Relaxed surfaces of SrTi3O7 (P21/m)

Miller indices refer to the conventional cell with roughly a = 8.9 Å, b = 3.8 Å, c = 9.2 Å, beta = 97.7°. A slab's termination, or an adsorbate's site, needn't be the most stable one. Unless it was free, the lattice is the bulk crystal's, which may come from another functional.

A (100) slab (28 O, 4 Sr and 12 Ti atoms), relaxed in r2SCAN:
44
Lattice="3.8123 0 0 0 8.9136 0 0 0 31.6464" pbc="T T F"
O 2.859 4.515 7.801
Sr 0.953 3.077 8.715
O 2.859 7.503 8.658
Ti 2.859 5.66 9.103
O 2.859 1.411 9.572
O 0.953 5.621 9.619
Ti 2.859 8.561 10.097
O 2.859 3.922 10.316
O 0.953 8.383 10.646
O 2.859 6.636 11.181
Ti 2.859 2.504 11.333
Ti 0.953 6.346 11.459
O 0.953 2.239 11.583
O 2.859 0.484 12.118
O 0.953 4.964 12.533
Ti 0.953 0.298 12.653
O 2.859 3.223 13.171
O 0.953 7.47 13.186
Ti 0.953 3.192 13.665
O 0.953 1.372 14.091
Sr 2.859 5.899 14.155
O 0.953 4.23 15.083
O 2.859 6.249 16.564
Sr 0.953 4.58 17.492
O 2.859 0.194 17.555
Ti 2.859 7.288 17.982
O 2.859 3.01 18.461
O 0.953 7.256 18.476
Ti 2.859 1.268 18.993
O 2.859 5.515 19.113
O 0.953 1.082 19.529
O 2.859 8.24 20.063
Ti 2.859 4.133 20.188
Ti 0.953 7.976 20.313
O 0.953 3.843 20.465
O 2.859 2.097 21.001
O 0.953 6.558 21.33
Ti 0.953 1.918 21.549
O 2.859 4.858 22.028
O 0.953 0.155 22.074
Ti 0.953 4.819 22.543
Sr 2.859 7.402 22.931
O 0.953 2.976 22.988
O 0.953 5.965 23.845
